Relaxed structures: amorphous SiO2/HfO2 with an oxide layer of 75% Ti and 25% Nd

Each slab has the added oxide between SiO2 below and HfO2 above. Learned potentials melted, quenched and relaxed it. DFT then relaxed only its middle, for up to 12 steps.

A slab (Hf24Nd2O111Si24Ti6), relaxed in r2SCAN:
167
Lattice="10.5 0 0 0 10.5 0 0 0 29" pbc="T T F"
O 3.003 5.303 5.134
O 2.218 7.992 5.168
O 0.328 6.162 5.367
O 0.389 10.054 5.404
O 3.007 0.001 5.697
O 3.948 2.685 5.688
Si 1.937 6.441 5.672
O 8.006 0.011 5.825
O 5.602 4.932 5.914
O 9.13 8.247 5.893
Si 1.809 9.397 5.929
Si 4.059 4.326 5.98
O 8.254 5.712 6.132
Si 9.542 6.713 6.245
Si 9.46 9.825 6.188
Si 3.913 1.186 6.407
O 5.473 0.71 6.562
Si 6.841 5.403 6.912
Si 6.946 0.243 7.069
O 2.064 6.485 7.297
O 3.537 4.511 7.461
O 1.465 8.93 7.492
O 6.519 6.773 7.735
O 9.767 10.467 7.678
O 10.076 6.903 7.772
O 3.166 1.264 7.852
O 6.835 9.361 7.938
O 7.665 1.368 8.02
O 7.048 4.171 7.967
Si 1.074 7.456 8.133
Si 9.141 1.09 8.694
O 3.469 9.179 8.741
Si 6.793 7.977 8.794
O 10.055 2.446 8.93
Si 3.469 4.217 9.021
Si 3.047 0.232 9.13
O 2.1 3.407 9.305
O 4.816 3.354 9.327
Si 6.372 3.854 9.407
O 1.161 7.282 9.721
O 8.091 7.711 9.736
O 1.603 0.413 9.852
Si 0.602 3.268 9.918
O 3.516 5.601 9.863
O 5.643 8.191 9.901
O 8.879 0.355 10.086
O 6.386 5.246 10.239
Si 4.261 8.928 10.153
O 7.173 2.769 10.293
O 0.127 4.789 10.286
O 4.183 0.09 10.428
Si 0.605 6.247 10.874
O 3.538 7.965 11.229
O 0.797 2.394 11.284
Si 3.459 6.322 11.323
Si 1.162 0.809 11.401
Si 8.359 7.649 11.353
O 9.846 6.993 11.566
Si 8.791 0.155 11.678
O 1.923 6.046 11.849
Si 6.874 2.573 11.897
Si 6.325 5.46 11.855
O 8.243 9.158 11.961
O 10.368 0.128 12.118
O 5.34 2.181 12.143
O 7.265 6.744 12.142
O 4.732 5.773 12.194
O 2.355 0.297 12.338
O 7.927 1.382 12.328
O 6.963 4.104 12.525
Ti 4.098 1.051 12.88
O 5.098 10.302 13.678
O 3.221 1.677 14.243
Nd 1.816 9.866 14.602
O 10.076 9.359 15.042
O 10.088 5.836 15.12
O 10.34 2.316 15.285
Si 5.231 10.098 15.337
O 7.848 1.308 15.63
O 6.438 9.043 15.626
O 3.842 9.249 15.602
O 1.709 7.767 15.829
O 5.378 3.511 15.998
Hf 9.62 0.615 16.11
O 5.224 0.967 16.147
Hf 10.024 4.081 16.068
Hf 10.144 7.517 16.074
Nd 3.303 2.82 16.301
O 1.226 0.373 16.524
Ti 6.707 2.458 16.519
O 8.071 3.92 16.696
O 1.439 4.369 16.669
O 8.272 6.927 16.762
O 4.581 6.68 16.92
Ti 3.246 7.904 16.859
Ti 7.2 8.397 17.136
O 8.79 9.517 17.375
O 0.045 7.048 18.042
O 2.94 9.295 18.136
O 9.843 1.232 18.247
O 9.95 4.396 18.236
O 2.893 1.737 18.296
O 6.888 1.797 18.304
O 3.313 4.374 18.369
Hf 8.004 5.348 18.415
O 6.506 9.683 18.414
Hf 1.544 0.305 18.521
O 6.184 4.538 18.466
Hf 1.357 5.288 18.524
O 2.777 6.821 18.456
O 6.563 7.117 18.479
Ti 4.676 5.667 18.622
Ti 8.054 0.212 18.863
Hf 9.95 2.76 19.833
O 1.046 9.227 19.822
O 8.197 3.835 19.928
Hf 9.994 7.86 19.904
Hf 3.148 2.866 19.975
Hf 6.305 2.916 19.969
O 1.237 3.866 19.957
Hf 2.872 8.182 19.956
Hf 6.236 8.373 20.034
O 8.337 9.194 20.017
O 8.49 6.481 20.171
O 4.707 6.712 20.22
O 1.183 1.375 20.294
O 4.712 4.097 20.338
O 4.535 9.226 20.3
O 8.306 1.307 20.374
O 4.759 1.564 20.381
O 1.161 6.619 20.378
O 2.979 2.503 22.012
O 6.476 2.503 22.009
O 9.977 2.505 22.009
O 2.979 7.75 21.996
O 6.483 7.754 21.995
O 9.986 7.751 21.993
O 2.983 5.221 22.195
O 6.481 5.224 22.188
O 9.981 5.223 22.193
O 2.981 10.475 22.2
O 6.479 10.477 22.203
O 9.982 10.477 22.197
Hf 1.231 1.091 22.491
Hf 4.73 1.092 22.496
Hf 8.232 1.092 22.492
Hf 1.232 6.338 22.476
Hf 4.731 6.34 22.474
Hf 8.232 6.341 22.474
Hf 2.981 3.756 23.594
Hf 6.48 3.759 23.589
Hf 9.979 3.757 23.591
Hf 2.981 8.999 23.584
Hf 6.481 9.001 23.585
Hf 9.983 9 23.581
O 4.734 7.707 23.947
O 8.234 7.708 23.947
O 1.226 2.458 23.966
O 4.732 2.461 23.969
O 8.229 2.463 23.965
O 1.231 4.901 24.009
O 4.732 4.905 24.009
O 8.228 4.907 24.008
O 1.231 7.702 23.951
O 1.231 10.144 24.013
O 4.728 10.148 24.018
O 8.234 10.149 24.014

A slab (Hf24Nd2O111Si24Ti6), relaxed in r2SCAN:
167
Lattice="10.5 0 0 0 10.5 0 0 0 29" pbc="T T F"
O 5.545 3.432 5.32
O 0.218 3.483 5.315
O 7.656 1.917 5.389
O 2.867 2.865 5.354
O 0.972 0.906 5.452
O 0.403 8.743 5.509
O 8.999 10.304 5.508
O 10.279 6.094 5.626
O 8.203 4.44 5.725
Si 1.363 2.436 5.842
Si 7.058 3.302 5.937
O 2.228 7.192 6.038
Si 0.024 10.211 6.03
Si 9.795 4.607 6.076
Si 4.264 2.882 6.2
Si 0.621 7.326 6.249
O 6.435 10.212 6.249
Si 7.805 0.562 6.254
O 4.045 9.175 6.499
O 4.459 1.349 6.728
Si 3.308 7.849 7.047
Si 5.028 10.358 7.032
O 4.31 6.599 7.337
O 1.403 2.57 7.464
O 6.815 3.069 7.508
O 4.238 3.925 7.457
O 10.083 4.404 7.687
O 0.079 10.281 7.668
O 8.265 0.832 7.799
O 0.199 7.421 7.833
O 2.075 5.135 7.869
Si 3.682 5.298 8.091
Si 1.043 3.939 8.264
O 2.537 8.238 8.436
O 5.268 10.115 8.611
Si 9.358 0.05 8.72
Si 6.447 3.26 9.035
Si 1.079 7.981 9.072
O 8.564 9.152 9.072
O 6.584 7.418 9.47
O 6.674 4.704 9.598
O 4.33 5.571 9.561
O 5.817 1.977 9.659
O 1.151 3.533 9.828
O 9.499 1.121 9.892
O 0.548 9.296 9.94
Si 5.495 0.377 10.004
Si 5.815 6.092 10.103
Si 7.466 8.641 10.16
O 1.234 7.129 10.48
O 6.682 10.012 10.632
O 4.2 0.346 10.875
Si 1.185 2.79 11.313
O 1.957 1.351 11.357
Si 9.071 1.495 11.421
Si 1.008 8.525 11.363
O 7.723 2.38 11.511
O 8.181 8.198 11.536
O 5.835 6.46 11.632
O 10.201 2.526 11.856
O 2.375 9.208 11.871
Si 3.003 0.25 11.959
O 9.051 0.136 12.254
O 5.741 3.904 12.276
O 1.761 3.764 12.429
O 10.485 8.488 12.581
Si 8.956 9.08 12.687
Si 6.987 3.046 12.865
Ti 5.873 5.522 13.237
O 3.542 0.283 13.44
O 7.787 4.347 13.542
O 4.21 5.93 13.736
O 6.622 1.864 13.854
O 3.702 3.282 13.967
Si 2.103 3.388 13.987
O 8.336 8.998 14.138
O 6.847 6.683 14.52
O 1.383 2.062 14.659
Nd 3.322 8.393 14.797
O 1.647 4.675 14.868
Nd 4.768 1.476 15.031
O 5.54 9.244 15.058
O 5.878 4.473 15.249
Ti 7.037 8.326 15.26
Ti 4.15 4.877 15.397
Ti 7.895 4.872 15.427
O 1.329 7.315 15.397
O 9.271 6.174 15.825
O 8.782 3.442 15.894
Ti 0.769 5.826 16.005
O 2.915 10.395 16.045
O 3.999 6.612 16.13
O 10.46 10.319 16.108
Ti 1.272 0.964 16.15
O 3.628 3.3 16.302
O 7.672 8.4 17.069
O 7.506 5.035 17.5
O 1.987 5.523 17.503
O 7.827 1.42 17.688
O 10.379 1.694 17.655
O 4.973 1.373 17.753
O 2.355 1.456 17.817
O 10.109 4.995 17.817
O 2.394 8.466 17.822
Hf 9.136 10.299 17.809
Hf 8.869 3.234 17.926
Hf 8.87 6.747 17.914
O 10.073 8.407 17.943
O 4.881 8.533 17.868
O 4.675 4.926 18.052
Hf 3.61 6.795 18.141
Hf 3.554 10.161 18.134
Hf 3.734 3.063 18.218
Hf 6.41 1.385 19.249
Hf 6.268 4.99 19.273
Hf 0.984 5.077 19.323
O 7.415 6.793 19.329
Hf 1.04 8.448 19.343
Hf 6.259 8.495 19.307
O 7.502 10.066 19.263
Hf 1.008 1.576 19.375
O 7.419 3.262 19.373
O 2.171 3.377 19.454
O 2.164 10.241 19.61
O 10.141 10.389 19.616
O 10.132 3.218 19.748
O 2.187 6.734 19.693
O 5.009 3.113 19.806
O 10.112 6.692 19.752
O 4.939 6.76 19.789
O 4.953 10.262 19.78
O 0.819 1.49 21.434
O 6.068 1.49 21.432
O 0.821 4.991 21.435
O 6.071 4.992 21.434
O 0.82 8.49 21.433
O 6.07 8.49 21.434
O 3.541 1.488 21.628
O 8.792 1.488 21.627
O 3.541 4.987 21.629
O 8.792 4.987 21.629
O 3.542 8.486 21.629
O 8.791 8.487 21.629
Hf 4.655 3.237 21.917
Hf 9.907 3.237 21.917
Hf 4.657 6.737 21.918
Hf 9.906 6.738 21.917
Hf 4.655 10.237 21.916
Hf 9.905 10.237 21.916
Hf 2.07 1.486 23.017
Hf 7.319 1.486 23.017
Hf 2.07 4.986 23.02
Hf 7.32 4.986 23.019
Hf 2.07 8.484 23.019
Hf 7.32 8.485 23.017
O 0.773 3.24 23.391
O 3.216 3.236 23.443
O 6.024 3.24 23.389
O 8.466 3.236 23.442
O 0.773 6.741 23.393
O 3.215 6.733 23.442
O 6.023 6.74 23.393
O 8.464 6.735 23.441
O 0.774 10.239 23.39
O 3.215 10.236 23.439
O 6.023 10.241 23.39
O 8.465 10.235 23.44

A slab (Hf24Nd2O111Si24Ti6), relaxed in r2SCAN:
167
Lattice="10.5 0 0 0 10.5 0 0 0 29" pbc="T T F"
O 1.528 5.65 5.29
O 10.086 7.745 5.389
O 4.692 8.739 5.43
O 2.846 0.21 5.538
O 2.357 2.89 5.491
O 7.409 8.107 5.477
O 0.362 1.265 5.565
O 3.949 4.829 5.914
O 2.122 8.178 5.909
Si 2.369 4.428 6.044
Si 0.961 7.053 5.971
O 8.904 10.155 5.958
Si 1.901 1.433 6.053
Si 8.849 8.543 6.11
Si 3.306 9.261 6.137
O 8.444 2.309 6.19
O 6.804 4.389 6.203
Si 5.981 8.136 6.241
Si 9.491 1.085 6.41
Si 5.364 5.053 6.684
O 5.612 6.641 6.724
Si 8.04 3.655 7.013
O 9.398 4.539 7.265
O 1.598 4.3 7.5
O 0.579 6.617 7.488
O 6.166 9.104 7.548
O 1.927 1.31 7.686
O 8.875 8.168 7.684
O 3.611 9.394 7.736
O 9.86 1.13 7.997
Si 0.256 5.11 8.003
O 5.057 4.369 8.115
O 7.438 3.297 8.491
Si 4.966 9.235 8.627
Si 0.757 1.27 8.802
Si 8.241 7.99 9.211
O 5.504 0.114 9.347
O 6.969 6.933 9.393
O 0.274 5.127 9.6
O 0.975 10.353 9.58
Si 4.813 4.225 9.698
O 4.741 8.166 9.792
O 0.588 2.427 9.91
O 3.563 3.266 10.036
O 7.726 9.328 9.979
O 9.404 7.295 10.11
Ti 7.705 3.21 10.252
O 4.66 5.715 10.315
Si 6.77 0.1 10.382
O 7.782 1.363 10.428
Si 5.671 6.983 10.392
O 6.024 3.592 10.569
Si 9.739 5.805 10.641
O 8.473 4.836 10.735
O 2.968 0.782 10.94
Si 1.649 10.292 11.056
Si 3.296 2.321 11.335
Si 0.572 2.29 11.546
O 1.909 8.848 11.62
O 6.03 0.056 11.84
O 0.642 0.718 11.997
O 6.022 7.2 11.953
O 9.662 2.789 12.117
O 1.959 2.974 12.058
O 0.014 5.876 12.101
O 4.547 2.315 12.325
Si 5.635 1.244 12.903
O 7.053 2.075 13.047
Nd 2.317 7.338 13.139
O 9.038 7.579 13.246
Ti 8.763 1.566 13.257
O 8.827 10.254 13.285
Si 9.714 6.139 13.522
Si 5.765 7.621 13.515
O 4.292 8.262 13.71
O 8.702 5.004 13.988
O 6.815 8.759 13.966
Si 8.404 8.878 14.006
O 5.016 0.705 14.263
O 0.458 6.365 14.598
O 5.919 6.376 14.554
O 1.771 8.859 14.738
O 9.025 2.243 14.885
Ti 8.086 3.788 15.259
O 6.344 3.197 15.382
O 3.188 6.12 15.365
O 9.004 8.823 15.502
Nd 3.772 9.944 15.508
O 0.971 3.441 15.822
Hf 0.342 8.38 15.966
Hf 1.561 5.287 16.189
Hf 4.994 6.322 16.316
O 5.251 8.367 16.599
O 8.462 4.536 16.814
Ti 5.65 2.538 16.923
O 5.383 0.637 17.143
O 2.91 1.324 17.079
O 2.885 4.201 17.237
O 0.728 6.827 17.242
O 0.795 9.742 17.219
Ti 1.691 2.62 17.289
O 5.57 4.619 17.328
O 7.206 2.452 17.811
O 7.205 6.631 18.014
Ti 5.658 9.472 18.041
O 3.873 6.514 18.12
O 0.305 1.673 18.215
O 0.4 4.528 18.517
O 3.772 9.571 18.499
O 7.442 9.73 18.522
Hf 7.443 4.662 18.557
O 4.789 2.742 18.683
Hf 3.862 4.524 19.007
Hf 3.675 1.11 19.114
Hf 0.406 9.899 19.098
O 9.625 8.244 19.182
O 2.351 2.876 19.325
Hf 0.375 6.511 19.26
Hf 7.495 1.218 19.382
Hf 7.662 7.744 19.498
O 1.628 8.226 19.492
Hf 3.587 7.785 19.567
O 5.632 8.241 19.581
Hf 0.113 2.947 19.675
O 8.613 3.114 19.651
O 8.911 5.821 19.842
O 9.244 0.4 19.943
O 5.606 0.518 19.877
O 5.671 5.124 19.898
O 2.268 5.717 19.938
O 1.996 0.313 19.968
O 0.342 1.653 21.514
O 3.843 1.652 21.516
O 7.345 1.654 21.515
O 0.345 6.901 21.514
O 3.844 6.902 21.511
O 7.343 6.904 21.513
O 0.347 4.376 21.71
O 3.845 4.375 21.711
O 7.345 4.377 21.709
O 0.349 9.627 21.712
O 3.846 9.625 21.711
O 7.345 9.627 21.71
Hf 2.098 0.24 22.001
Hf 5.596 0.241 22
Hf 9.097 0.24 21.998
Hf 2.096 5.49 21.998
Hf 5.595 5.491 21.997
Hf 9.096 5.49 21.996
Hf 0.346 2.904 23.099
Hf 3.846 2.905 23.1
Hf 7.346 2.905 23.099
Hf 0.347 8.154 23.098
Hf 3.845 8.153 23.098
Hf 7.345 8.155 23.098
O 2.094 1.612 23.47
O 5.595 1.612 23.47
O 9.096 1.608 23.471
O 9.096 4.05 23.521
O 2.096 4.053 23.528
O 5.596 4.052 23.525
O 2.098 6.861 23.468
O 5.594 6.861 23.468
O 9.094 6.859 23.468
O 2.096 9.302 23.53
O 5.595 9.302 23.526
O 9.096 9.299 23.521

A slab (Hf24Nd2O111Si24Ti6), relaxed in r2SCAN:
167
Lattice="10.5 0 0 0 10.5 0 0 0 29" pbc="T T F"
O 2.196 9.582 5.211
O 3.457 1.497 5.351
O 4.907 9.695 5.37
O 2.229 6.995 5.496
O 3.56 4.339 5.594
O 10.252 8.343 5.727
Si 3.481 10.419 5.782
Si 1.383 8.343 5.93
O 7.583 8.795 5.981
Si 3.714 2.834 6.28
Si 2.72 5.62 6.26
Si 6.082 9.27 6.446
O 10.402 2.577 6.491
O 9.355 0.16 6.567
O 1.267 4.969 6.581
Si 9.071 9.065 6.638
O 5.261 2.635 6.801
O 6.335 0.138 7.262
Si 9.438 1.567 7.347
Si 0.986 3.529 7.255
O 5.471 8.047 7.31
O 2.467 2.821 7.377
O 3.37 10.364 7.422
O 7.912 2.169 7.5
O 3.667 6.087 7.507
O 1.453 8.596 7.536
Si 6.341 1.71 7.617
O 9.073 8.654 8.226
Si 4.519 7.212 8.319
Si 2.511 9.425 8.44
O 0.241 3.894 8.628
O 10.253 1.353 8.741
O 9.43 6.233 8.967
O 3.45 8.221 9.03
O 5.911 1.844 9.147
O 5.402 6.448 9.414
Si 9.028 7.697 9.51
O 1.808 10.34 9.53
Si 10.198 4.992 9.664
Si 0.668 0.887 10.028
O 7.521 7.775 10.133
O 0.973 5.71 10.41
O 9.083 4.33 10.645
O 10.233 8.013 10.598
Si 6.267 1.639 10.68
O 1.396 2.174 10.727
Si 6.233 6.937 10.714
O 7.257 0.372 10.98
O 10.413 0.115 11.241
O 6.895 3.009 11.237
Si 0.862 7.069 11.302
O 4.848 1.342 11.402
O 6.908 5.679 11.472
Si 7.769 4.294 11.596
O 2.329 7.638 11.659
O 5.103 7.575 11.714
Si 1.492 2.654 12.288
O 3.794 9.693 12.446
O 0.536 3.96 12.461
Si 3.713 8.065 12.471
Si 7.595 10.269 12.48
Si 4.699 0.48 12.747
O 0.125 6.557 12.713
O 7.782 8.709 12.655
Si 10.37 0.251 12.888
O 2.922 3.079 12.857
O 8.804 0.621 13.141
O 0.847 1.495 13.224
O 8.112 4.326 13.159
O 6.243 0.238 13.311
Si 0.553 5.173 13.494
O 0.27 9.503 13.832
Nd 8.373 6.938 13.904
O 4.229 1.303 14.035
O 3.607 7.624 14.018
O 1.851 5.237 14.407
Ti 3.564 3.028 14.631
O 9.944 5.027 14.671
O 4.356 4.652 14.808
Ti 8.14 3.924 15.029
O 7.397 2.139 15.228
Ti 5.849 0.942 15.381
Ti 3.382 6.091 15.412
O 5.154 9.778 15.451
O 7.557 5.473 15.639
O 9.317 7.97 15.604
O 2.067 2.774 15.656
Ti 0.157 9.263 15.745
O 1.857 7.678 16.009
Hf 3.412 9.045 16.011
O 4.826 2.284 16.095
O 1.861 10.355 16.098
O 9.721 0.218 16.28
O 9.348 3.277 16.265
Hf 0.732 4.352 16.266
O 4.598 7.089 16.391
O 2.514 5.35 16.905
Hf 8.434 1.585 17.105
O 6.618 0.635 17.177
Hf 2.048 1.525 17.412
O 0.072 5.694 17.558
O 3.786 0.469 17.743
Nd 8.553 7.039 17.725
O 0.622 3.01 17.853
O 0.14 8.477 17.87
O 6.706 8.492 17.892
O 7.067 2.991 18.002
O 3.375 8.514 17.965
O 3.4 2.938 18.131
Hf 5.224 2.011 18.209
Hf 1.778 7.05 18.161
Ti 5.207 7.226 18.236
O 6.433 5.91 18.455
O 8.751 0.379 18.842
O 3.828 6.222 18.943
O 1.535 0.398 19.054
Hf 10.486 4.287 19.448
O 8.826 5.53 19.432
Hf 6.99 9.765 19.37
Hf 7.212 4.325 19.513
Hf 3.244 4.385 19.541
Hf 10.415 9.69 19.454
Hf 3.485 9.837 19.467
O 1.531 5.633 19.609
O 5.368 0.546 19.657
O 5.223 3.433 19.872
O 1.737 8.446 19.922
O 5.157 8.455 19.886
O 8.678 8.514 19.895
O 8.824 3.09 19.988
O 1.694 3.175 20.093
O 3.472 4.357 21.602
O 6.974 4.359 21.601
O 10.473 4.358 21.6
O 3.469 9.605 21.582
O 6.971 9.606 21.584
O 10.472 9.607 21.583
O 3.477 1.833 21.791
O 6.976 1.835 21.793
O 10.474 1.835 21.791
O 3.474 7.081 21.785
O 6.973 7.08 21.784
O 10.473 7.08 21.783
Hf 1.726 2.949 22.087
Hf 5.225 2.949 22.088
Hf 8.724 2.951 22.087
Hf 1.724 8.198 22.067
Hf 5.224 8.197 22.067
Hf 8.724 8.196 22.067
Hf 3.475 0.359 23.17
Hf 6.975 0.36 23.171
Hf 10.474 0.36 23.17
Hf 3.473 5.617 23.181
Hf 6.973 5.617 23.181
Hf 10.473 5.616 23.18
O 1.725 9.572 23.535
O 5.222 9.572 23.534
O 8.726 9.57 23.535
O 1.725 1.51 23.607
O 5.227 1.51 23.609
O 8.725 1.509 23.609
O 1.721 4.325 23.556
O 5.223 4.325 23.555
O 8.722 4.325 23.556
O 1.722 6.766 23.6
O 5.223 6.767 23.602
O 8.723 6.766 23.602

A slab (Hf24Nd2O111Si24Ti6), relaxed in r2SCAN:
167
Lattice="10.5 0 0 0 10.5 0 0 0 29" pbc="T T F"
O 2.8 1.732 5.142
O 3.78 4.45 5.236
O 2.109 9.531 5.375
O 5.702 6.305 5.49
O 2.849 6.98 5.567
Si 3.501 2.99 5.925
Si 4.111 5.93 5.886
O 8.087 7.658 5.961
Si 2.239 0.499 6.073
Si 1.842 8.138 6.216
O 0.204 7.961 6.273
O 4.866 2.257 6.415
O 8.111 5.045 6.363
Si 7.133 6.383 6.363
O 0.777 1.049 6.5
O 9.102 10.183 6.478
Si 9.228 8.556 6.73
O 8.94 2.442 6.788
Si 9.775 1.052 7.087
O 2.535 3.349 7.189
O 3.264 0.193 7.354
Si 8.142 3.76 7.388
O 4.159 5.885 7.51
O 6.579 3.515 7.666
O 2.259 8.384 7.785
Si 5.511 2.351 7.889
O 6.653 6.576 7.905
O 4.837 8.443 7.919
Si 3.508 9.333 8.248
O 8.918 8.432 8.321
Si 5.133 6.892 8.353
O 6.283 1.079 8.535
O 9.939 0.973 8.707
Si 2.794 3.078 8.758
O 8.663 4.085 8.899
O 4.367 2.756 8.958
O 0.449 3.62 9.04
O 10.149 6.319 9.178
O 1.935 1.839 9.474
O 2.739 4.549 9.518
Si 0.307 2.066 9.58
Si 9.955 4.777 9.639
Si 9.67 7.805 9.661
O 3.125 9.42 9.78
O 4.784 6.444 9.863
Si 6.486 0.77 10.126
O 0.548 8.57 10.353
O 7.475 10.015 10.429
Si 3.467 5.632 10.456
O 7.252 2.119 10.584
O 2.44 6.875 10.746
O 8.444 7.72 10.748
Si 2.182 8.458 10.709
O 5.075 0.398 10.886
O 9.997 2.041 10.983
O 10.144 4.832 11.243
Si 7.515 8.824 11.546
Si 8.482 2.177 11.634
O 3.867 4.85 11.799
O 5.885 8.688 11.959
Si 4.642 9.803 12.042
O 3.016 9.128 12.059
O 8.378 3.535 12.476
O 8.227 0.923 12.582
Si 9.608 4.55 12.783
O 8.337 8.893 12.98
O 5.703 2.793 13.142
Ti 4.452 4.066 13.321
O 9.05 5.954 13.353
O 4.531 0.092 13.456
O 0.143 3.859 13.822
Ti 8.61 0.104 14.132
O 10.322 0.19 14.274
O 3.412 2.882 14.272
O 4.8 5.516 14.378
Nd 2.037 9.712 14.409
Ti 5.346 1.564 14.491
Hf 9.088 7.502 14.51
O 3.267 7.75 14.715
O 0.449 7.799 14.801
O 7.119 1.277 14.967
Si 4.569 6.923 15.17
O 5.962 7.74 15.291
O 8.146 9.23 15.397
O 8.62 4.048 15.547
Hf 0.026 3.485 15.822
O 5.367 3.019 15.887
O 4.603 0.513 16.049
O 1.715 4.662 16.021
O 1.52 2.01 16.286
Hf 3.219 3.296 16.281
Hf 7.356 2.883 16.387
O 8.44 6.883 16.402
Nd 1.749 7.016 16.605
Ti 7.126 8.342 16.606
O 1.863 9.481 16.606
O 4.157 6.49 16.699
O 9.218 1.8 16.798
O 5.918 9.348 17.747
Ti 5.051 0.526 17.761
Hf 1.856 0.576 17.797
O 3.53 1.94 17.812
O 10.138 4.406 17.819
O 6.865 1.43 17.992
O 7.117 4.23 17.984
O 3.647 4.411 18.042
O 8.306 9.297 17.96
Ti 8.793 0.726 18.246
O 0.084 7.192 18.283
Hf 8.744 5.962 18.357
O 6.668 6.964 18.363
Hf 4.842 6.015 18.545
O 0.021 10.491 18.459
O 3.531 10.129 18.619
O 1.527 2.088 19.345
O 3.684 7.438 19.261
O 8.827 2.127 19.518
Hf 10.256 8.717 19.537
Hf 3.37 3.135 19.594
Hf 6.88 3.064 19.629
Hf 0.035 3.486 19.608
Hf 7.051 8.718 19.566
O 5.144 2.089 19.759
O 8.643 7.405 19.843
Si 3.508 8.956 19.873
O 1.716 4.527 20.116
O 5.263 4.702 20.069
O 8.761 4.692 20.057
O 1.822 9.294 20.06
O 5.135 9.437 20.211
O 8.596 10.002 20.154
O 3.453 3.424 21.726
O 6.953 3.423 21.728
O 10.452 3.425 21.73
O 3.453 8.673 21.727
O 6.952 8.674 21.728
O 10.451 8.675 21.726
O 3.453 0.7 21.923
O 6.953 0.701 21.924
O 10.453 0.701 21.924
O 3.453 5.951 21.925
O 6.954 5.95 21.924
O 10.454 5.953 21.921
Hf 1.702 4.839 22.212
Hf 5.203 4.838 22.212
Hf 8.703 4.838 22.212
Hf 1.702 10.088 22.209
Hf 5.203 10.088 22.211
Hf 8.702 10.089 22.211
Hf 3.453 2.174 23.31
Hf 6.953 2.175 23.312
Hf 10.453 2.174 23.312
Hf 3.453 7.424 23.311
Hf 6.954 7.423 23.311
Hf 10.453 7.423 23.31
O 1.702 1.028 23.735
O 5.203 1.028 23.736
O 8.703 1.03 23.737
O 1.706 3.469 23.684
O 5.199 3.469 23.685
O 8.7 3.47 23.686
O 1.702 6.278 23.736
O 5.204 6.278 23.736
O 8.705 6.278 23.737
O 1.701 8.719 23.682
O 5.202 8.718 23.685
O 8.701 8.719 23.684
